Relaxed structures from a DFT study of these cases:
- Mo in place of one Zr atom 1.1 Å below the Si-terminated ZrSi2(021) surface; axes c < a < b
- Mo in place of one Zr atom 4.3 Å below the Si-terminated ZrSi2(021) surface; axes c < a < b
- Mo in place of one Zr atom 4.6 Å below the Si-terminated ZrSi2(021) surface; axes c < a < b

They can include metastable forms, forms that only their symmetry keeps from distorting, and reference structures, such as a clean host or a free molecule. Many lattices were held, and may come from another functional. Learned potentials proposed many of the starting structures, and made any amorphous part.

A slab (1 Mo, 32 Si and 15 Zr atoms), relaxed in rev-vdW-DF2 with the first 16 atoms held:
48
Lattice="8.4584 0 0 -1.6152 7.2137 0 0 0 25.7" pbc="T T F"
Si 7.926 1.775 5.5
Si 7.119 5.381 5.5
Si 4.59 1.028 5.852
Si 3.782 4.634 5.852
Zr 1.922 0.43 6.544
Zr 1.115 4.037 6.544
Zr 6.049 3.248 6.8
Zr 5.241 6.855 6.8
Si 3.381 2.651 7.493
Si 2.574 6.258 7.493
Si 0.045 1.904 7.844
Si -0.763 5.511 7.844
Si 6.331 1.417 8.789
Si 5.524 5.024 8.789
Si 2.995 0.67 9.141
Si 2.187 4.277 9.141
Zr 0.323 0.071 9.846
Zr -0.484 3.681 9.843
Zr 4.462 2.894 10.144
Zr 3.655 6.501 10.143
Si 1.802 2.299 10.778
Si 0.994 5.907 10.794
Si 6.899 1.547 11.136
Si 6.09 5.152 11.137
Si 4.766 1.061 12.138
Si 3.953 4.681 12.136
Si 1.393 0.309 12.448
Si 0.585 3.924 12.447
Zr 6.372 3.325 13.121
Zr 5.567 6.927 13.126
Zr 2.874 2.54 13.372
Zr 2.056 6.146 13.427
Si 0.2 1.947 14.051
Si -0.61 5.545 14.088
Si 5.349 1.204 14.516
Si 4.543 4.807 14.515
Si 3.108 0.745 15.392
Si 2.334 4.267 15.39
Si 7.432 3.561 15.807
Si 6.612 7.16 15.791
Mo 1.231 2.171 16.348
Zr 4.697 2.947 16.466
Zr 3.898 6.556 16.491
Zr 0.469 5.787 16.676
Si 7.29 1.615 17.308
Si 6.316 5.222 17.331
Si 3.237 0.908 17.734
Si 2.501 4.154 17.729

A slab (1 Mo, 32 Si and 15 Zr atoms), relaxed in rev-vdW-DF2 with the first 16 atoms held:
48
Lattice="8.4584 0 0 -1.6152 7.2137 0 0 0 25.7" pbc="T T F"
Si 7.926 1.775 5.5
Si 7.119 5.381 5.5
Si 4.59 1.028 5.852
Si 3.782 4.634 5.852
Zr 1.922 0.43 6.544
Zr 1.115 4.037 6.544
Zr 6.049 3.248 6.8
Zr 5.241 6.855 6.8
Si 3.381 2.651 7.493
Si 2.574 6.258 7.493
Si 0.045 1.904 7.844
Si -0.763 5.511 7.844
Si 6.331 1.417 8.789
Si 5.524 5.024 8.789
Si 2.995 0.67 9.141
Si 2.187 4.277 9.141
Zr 0.327 0.078 9.847
Zr -0.478 3.674 9.848
Zr 4.455 2.894 10.136
Zr 3.636 6.495 10.17
Si 1.801 2.298 10.805
Si 0.986 5.904 10.772
Si 6.856 1.544 11.119
Si 6.065 5.14 11.121
Si 4.687 1.116 12.153
Si 3.92 4.603 12.154
Si 1.392 0.338 12.444
Si 0.613 3.901 12.442
Zr 6.389 3.318 13.084
Zr 5.558 6.933 13.081
Mo 2.77 2.514 13.333
Zr 2.047 6.143 13.368
Si -0.623 5.547 14.047
Si 0.216 1.943 14.053
Si 5.422 1.229 14.492
Si 4.625 4.812 14.493
Si 3.167 0.771 15.272
Si 2.39 4.261 15.273
Si 7.398 3.554 15.816
Si 6.577 7.159 15.801
Zr 4.683 2.948 16.415
Zr 3.854 6.546 16.379
Zr 1.241 2.169 16.598
Zr 0.47 5.785 16.551
Si 7.094 1.578 17.315
Si 6.294 5.207 17.31
Si 3.39 0.77 17.628
Si 2.592 4.36 17.63

A slab (1 Mo, 32 Si and 15 Zr atoms), relaxed in rev-vdW-DF2 with the first 16 atoms held:
48
Lattice="8.4584 0 0 -1.6152 7.2137 0 0 0 25.7" pbc="T T F"
Si 7.926 1.775 5.5
Si 7.119 5.381 5.5
Si 4.59 1.028 5.852
Si 3.782 4.634 5.852
Zr 1.922 0.43 6.544
Zr 1.115 4.037 6.544
Zr 6.049 3.248 6.8
Zr 5.241 6.855 6.8
Si 3.381 2.651 7.493
Si 2.574 6.258 7.493
Si 0.045 1.904 7.844
Si -0.763 5.511 7.844
Si 6.331 1.417 8.789
Si 5.524 5.024 8.789
Si 2.995 0.67 9.141
Si 2.187 4.277 9.141
Zr -0.485 3.681 9.832
Zr 0.307 0.067 9.855
Zr 4.462 2.895 10.154
Zr 3.658 6.502 10.157
Si 1.779 2.294 10.775
Si 0.981 5.906 10.774
Si 6.893 1.592 11.162
Si 6.108 5.109 11.162
Si 4.749 1.091 12.124
Si 3.961 4.652 12.13
Si 1.378 0.306 12.425
Si 0.546 3.912 12.429
Mo 6.458 3.342 13.085
Zr 5.567 6.928 13.089
Zr 2.84 2.54 13.373
Zr 2.065 6.14 13.381
Si 0.147 1.95 14.033
Si -0.638 5.52 14.032
Si 5.428 1.287 14.458
Si 4.667 4.768 14.465
Si 3.22 0.732 15.349
Si 2.438 4.325 15.356
Si 7.388 3.548 15.726
Si 6.584 7.164 15.785
Zr 3.896 6.563 16.375
Zr 4.675 2.943 16.452
Zr 1.261 2.183 16.567
Zr 0.449 5.773 16.563
Si 7.102 1.614 17.266
Si 6.306 5.168 17.263
Si 3.405 0.749 17.683
Si 2.596 4.387 17.691
